Relaxed surfaces of TeO2 (P41212)

Miller indices refer to the conventional cell with roughly a = 4.8 Å, c = 7.7 Å. A slab's termination, or an adsorbate's site, needn't be the most stable one. Unless it was free, the lattice is the bulk crystal's, which may come from another functional.

A (101) slab (24 O and 12 Te atoms), relaxed in r2SCAN:
36
Lattice="4.8447 0 0 0 9.1009 0 0 0 25.2926" pbc="T T F"
O 0.912 7.624 7.206
Te 0.117 0.287 7.324
O 4.181 2.362 7.404
O 0.693 4.892 7.674
Te 2.079 6.128 7.984
O 1.469 1.014 8.398
O 3.83 8.742 8.773
Te 4.638 3.439 8.862
O 3.191 4.629 9.051
O 1.71 6.767 9.724
Te 2.626 0.459 10.066
O 3.231 2.209 10.062
Te 0.221 6.464 11.225
O 4.214 0.063 11.402
O 0.711 4.656 11.375
O 1.188 2.032 11.961
Te 2.32 3.524 12.199
O 1.455 7.33 12.34
O 3.877 6.055 12.953
Te 4.742 0.76 13.094
O 3.61 2.252 13.331
O 1.792 4.221 13.89
O 3.133 8.729 13.918
Te 2.643 6.921 14.067
O 0.808 2.075 15.23
Te 0.203 3.825 15.227
O 4.133 6.618 15.569
O 0.769 8.755 16.241
Te 2.215 0.845 16.431
O 1.408 4.642 16.52
O 3.891 3.27 16.895
Te 4.501 7.257 17.309
O 3.116 8.493 17.619
O 1.758 1.922 17.888
Te 2.539 3.997 17.969
O 3.334 5.76 18.086

A (100) slab (24 O and 12 Te atoms), relaxed in r2SCAN:
36
Lattice="4.8447 0 0 0 7.7042 0 0 0 28.5038" pbc="T T F"
Te 0.161 0.103 7.299
O 1.672 1.166 7.473
O 0.724 6.205 8.029
O 3.167 3.463 8.243
O 4.01 0.663 8.833
Te 2.636 2.06 9.24
Te 2.297 5.647 9.507
O 1.148 4.289 10.103
O 1.703 7.12 10.545
O 4.099 2.423 10.701
O 3.571 5.269 11.123
Te 4.688 3.874 11.737
Te 0.211 0.003 11.907
O 1.388 1.391 12.411
O 0.717 6.281 13.031
O 3.099 3.419 13.057
O 3.798 0.575 13.571
Te 2.589 1.911 14.084
Te 2.256 5.763 14.42
O 1.046 4.427 14.933
O 1.745 7.272 15.447
O 4.127 2.429 15.473
O 3.457 5.243 16.093
Te 4.634 3.856 16.597
Te 0.157 0.022 16.766
O 1.274 1.417 17.381
O 0.745 6.275 17.802
O 3.142 3.268 17.959
O 3.697 0.437 18.401
Te 2.548 1.795 18.997
Te 2.209 5.912 19.263
O 0.835 4.515 19.671
O 1.677 7.316 20.26
O 4.12 2.353 20.475
O 3.172 5.018 21.031
Te 4.683 3.955 21.205

A (201) slab (40 O and 20 Te atoms), relaxed in r2SCAN with the first 23 atoms held:
60
Lattice="4.8447 0 0 0 16.1521 0 0 0 26.7339" pbc="T T F"
O 3.692 5.857 11.743
Te 2.277 3.289 11.793
O 4.172 15.949 11.752
O 1.153 1.778 11.871
O 3.095 8.74 12.024
Te 0.145 13.202 12.371
Te 2.567 7.051 12.671
O 0.673 11.513 13.018
Te 4.7 0.812 13.249
O 3.575 2.323 13.171
O 1.75 4.304 13.29
O 1.269 14.397 13.299
O 4.172 7.146 14.062
Te 2.277 10.638 14.104
O 3.692 13.206 14.054
O 1.153 9.128 14.182
O 3.095 16.09 14.335
Te 0.145 4.4 14.681
Te 2.567 14.4 14.982
O 0.673 2.71 15.328
O 3.575 9.672 15.482
Te 4.7 8.162 15.56
O 1.75 11.654 15.601
O 0.821 3.353 7.114
Te 2.255 4.553 7.228
O 4.065 1.085 7.311
Te 0.044 14.937 7.842
O 0.866 13.318 8.16
O 1.609 5.843 8.346
Te 4.667 2.215 8.601
O 3.322 3.667 8.555
O 1.279 16.061 8.732
O 0.837 10.751 9.386
O 3.685 14.768 9.376
O 4.193 8.334 9.494
Te 2.213 11.992 9.459
O 3.127 1.452 9.897
Te 0.084 5.969 10.095
Te 2.54 15.919 10.433
O 0.74 4.248 10.654
Te 4.65 9.526 10.793
O 3.338 10.975 10.762
O 1.719 13.135 10.896
O 1.318 7.032 10.999
O 1.412 5.543 15.591
O 3.903 4.452 16.446
Te 2.28 1.954 16.535
O 4.089 14.614 16.488
O 1.008 0.515 16.677
O 3.249 7.141 16.735
Te 0.167 11.556 17.014
Te 2.514 5.457 17.202
O 0.761 9.988 17.643
O 1.828 3.285 17.738
O 1.412 12.906 17.839
Te 4.599 15.687 17.942
O 3.367 0.943 17.992
O 3.933 11.851 18.887
O 3.106 14.589 19.226
Te 2.478 12.861 19.424

A (112) slab (40 O and 20 Te atoms), relaxed in r2SCAN:
60
Lattice="6.8514 0 0 0 10.31 0 0 0 27.0141" pbc="T T F"
O 6.496 4.172 7.448
O 4.72 1.946 7.485
Te 6.773 6.088 7.482
O 0.263 8.255 7.82
O 4.91 6.331 7.912
Te 6.342 2.306 8.17
Te 3.536 7.488 8.749
O 0.75 6.017 9.17
O 4.769 8.813 9.197
O 6.721 0.319 9.57
Te 6.843 8.797 9.603
Te 3.571 3.248 9.828
O 2.264 9.051 9.783
O 3.036 1.44 9.87
O 5.591 2.884 9.876
O 3.735 6.399 10.307
O 1.467 3.589 10.359
Te 0.313 4.888 11.004
Te 3.327 10.133 11.003
O 3.861 3.679 11.648
O 1.425 6.246 11.768
O 2.036 0.477 12.218
O 5.469 7.053 12.244
Te 0.034 1.073 12.34
Te 3.422 6.515 12.258
O 3.041 8.353 12.333
O 6.396 9.568 12.363
O 4.786 1.324 12.83
O 0.408 3.896 12.836
Te 3.636 2.643 13.507
Te 6.656 7.798 13.507
O 0.408 1.39 14.178
O 4.786 3.962 14.184
Te 0.034 4.213 14.674
O 6.396 6.028 14.651
O 3.041 7.244 14.682
O 2.036 4.81 14.796
O 5.469 8.543 14.77
Te 3.422 9.082 14.756
O 1.425 9.351 15.246
O 3.861 1.607 15.366
Te 0.313 0.398 16.01
Te 3.327 5.464 16.011
O 1.467 1.698 16.655
O 3.735 9.197 16.707
O 5.591 2.402 17.138
O 3.036 3.846 17.144
Te 3.571 2.038 17.187
O 2.264 6.546 17.231
O 6.721 4.967 17.444
Te 6.843 6.8 17.411
O 4.769 6.783 17.817
O 0.75 9.58 17.844
Te 3.536 8.109 18.265
Te 6.342 2.981 18.844
O 4.91 9.265 19.102
O 0.263 7.342 19.194
O 4.72 3.34 19.529
Te 6.773 9.509 19.532
O 6.496 1.114 19.566
